Relaxed surfaces of CdCu3Tl4F12 (Im-3)

Miller indices refer to the conventional cell with roughly a = 8.4 Å. A slab's termination, or an adsorbate's site, needn't be the most stable one. Unless it was free, the lattice is the bulk crystal's, which may come from another functional.

A (110) slab (2 Cd, 6 Cu, 24 F and 8 Tl atoms, net moment 6 μB), relaxed in r2SCAN with the first 16 atoms held:
40
Lattice="7.2764 0 0 -2.4255 6.8603 0 0 0 26.2823" pbc="T T F"
Cu 0 0 11.566
Tl 3.638 0 11.566
F 1.14 1.612 11.566
Tl -1.213 3.43 11.566
Cd 2.425 3.43 11.566
F 3.711 5.249 11.566
F -1.337 6.09 12.9
F 3.711 2.521 13.141
F 1.14 4.339 13.141
F 5.94 0.945 13.203
Tl 1.213 1.715 14.537
Cu 4.851 1.715 14.537
F -1.089 3.605 14.537
Cu 0 5.145 14.537
Tl 3.638 5.145 14.537
F 1.089 6.685 14.537
F 5.945 0.941 7.444
F 1.008 4.432 7.384
Tl 0.934 1.867 8.343
Tl 3.402 5.358 8.343
F 3.677 0.135 8.673
Cu 4.825 1.733 8.686
F 5.949 3.349 8.673
Cu -0.041 5.174 8.653
F -1.239 6.021 9.741
F 3.634 2.575 9.891
F 1.096 4.37 10.125
F 6.155 0.793 10.268
F 3.739 2.501 15.825
F -1.164 5.968 15.86
F 5.96 0.931 15.997
F 1.256 4.257 16.285
Cu 2.456 3.408 17.437
Cd 7.262 0.01 17.459
F 1.273 1.837 17.481
F 3.543 5.047 17.481
Tl 3.498 0.087 17.66
Tl 5.935 3.533 17.66
F 3.612 2.591 18.618
F -1.092 5.918 18.749

A (100) slab (3 Cd, 9 Cu, 36 F and 12 Tl atoms, net moment 9 μB), relaxed in r2SCAN:
60
Lattice="8.4021 0 0 0 8.4021 0 0 0 27.0031" pbc="T T F"
Tl 2.026 1.567 7.289
Tl 6.377 6.836 7.289
F 0 0 7.457
F 4.201 0 7.454
F 1.982 4.219 9.198
F 6.421 4.183 9.198
Cu 0 0 9.34
Cu 4.201 0 9.298
F 4.075 2.032 9.262
F 0.08 2.339 9.304
Cu 0 4.201 9.339
Cd 4.201 4.201 9.323
F 8.322 6.063 9.304
F 4.327 6.37 9.262
F 1.92 0.09 9.354
F 6.482 8.312 9.354
F 4.201 0 11.169
F 0 0 11.278
Tl 6.309 2.098 11.318
Tl 2.093 6.304 11.318
Tl 2.114 2.121 11.429
Tl 6.288 6.281 11.429
F 4.201 4.201 11.539
F 0 4.201 11.615
Cd 0 0 13.502
F 2.226 0 13.502
Cu 4.201 0 13.502
F 6.176 0 13.502
F 4.201 1.883 13.502
F 0 2.227 13.502
Cu 0 4.201 13.502
F 2.312 4.201 13.502
Cu 4.201 4.201 13.502
F 6.09 4.201 13.502
F 0 6.175 13.502
F 4.201 6.519 13.502
F 0 4.201 15.388
F 4.201 4.201 15.464
Tl 6.288 2.121 15.574
Tl 2.114 6.281 15.574
F 0 0 15.725
Tl 2.093 2.098 15.685
Tl 6.309 6.304 15.685
F 4.201 0 15.834
F 6.482 0.09 17.649
F 1.92 8.312 17.649
Cu 0 0 17.663
Cu 4.201 0 17.705
F 4.327 2.032 17.741
F 8.322 2.339 17.7
Cu 0 4.201 17.664
Cd 4.201 4.201 17.68
F 0.08 6.063 17.7
F 4.075 6.37 17.741
F 1.982 4.183 17.805
F 6.421 4.219 17.805
F 0 0 19.546
F 4.201 0 19.549
Tl 6.377 1.567 19.714
Tl 2.026 6.836 19.714

A (211) slab (3 Cd, 9 Cu, 36 F and 12 Tl atoms, net moment 9 μB), relaxed in r2SCAN with the first 24 atoms held:
60
Lattice="7.2764 0 0 0 11.8823 0 0 0 24.6904" pbc="T T F"
F 6.137 1.575 10.63
F 6.188 7.578 10.594
F 6.137 10.308 10.63
F 5.94 4.608 10.769
F 1.089 2.971 11.364
Tl 1.213 0 11.539
Cd 4.851 0 11.539
Tl 1.213 5.941 11.539
Cu 4.851 5.941 11.539
F 1.337 8.912 11.715
F 3.762 7.275 12.309
F 3.565 1.575 12.449
F 3.565 10.308 12.449
F 3.514 4.304 12.485
F 5.991 5.941 13.151
Cu 2.425 2.971 13.254
Tl 6.064 2.971 13.254
Cu 2.425 8.912 13.254
Tl 6.064 8.912 13.254
F 6.137 0 13.358
F 1.337 1.637 14.024
F 1.286 4.366 14.06
F 1.286 7.516 14.06
F 1.089 10.549 14.2
F 3.765 5.413 6.907
F 3.273 10.402 7.538
Tl 5.743 11.163 7.51
Tl 5.993 5.728 8.007
Cd 2.294 5.927 8.209
F 5.742 8.821 8.167
F 6.071 3.108 8.395
Cu 2.267 11.551 8.528
F 0.785 10.305 8.747
F 1.314 1.155 9.034
F 1.154 4.289 8.997
F 1.182 7.539 8.975
F 3.843 0.197 9.548
Cu 7.186 8.888 9.698
Cu 0.003 2.925 9.802
Tl 3.767 2.965 9.767
Tl 3.753 8.821 9.814
F 3.819 5.992 9.855
F 3.423 9.028 14.888
Cd 7.217 5.844 15.031
Tl 3.413 11.843 15.047
Cu 7.255 11.843 15
Tl 3.51 5.97 15.109
F 3.418 3.298 15.294
F 6.302 1.407 15.843
F 5.876 10.256 15.792
F 5.998 4.139 15.871
F 6.149 7.518 15.985
Cu 4.899 2.677 16.294
F 1.201 0.045 16.439
Cu 4.85 8.877 16.392
F 1.404 6.085 16.57
Tl 1.367 2.571 16.906
Tl 1.274 8.63 16.865
F 3.829 1.56 17.249
F 3.717 7.908 17.392
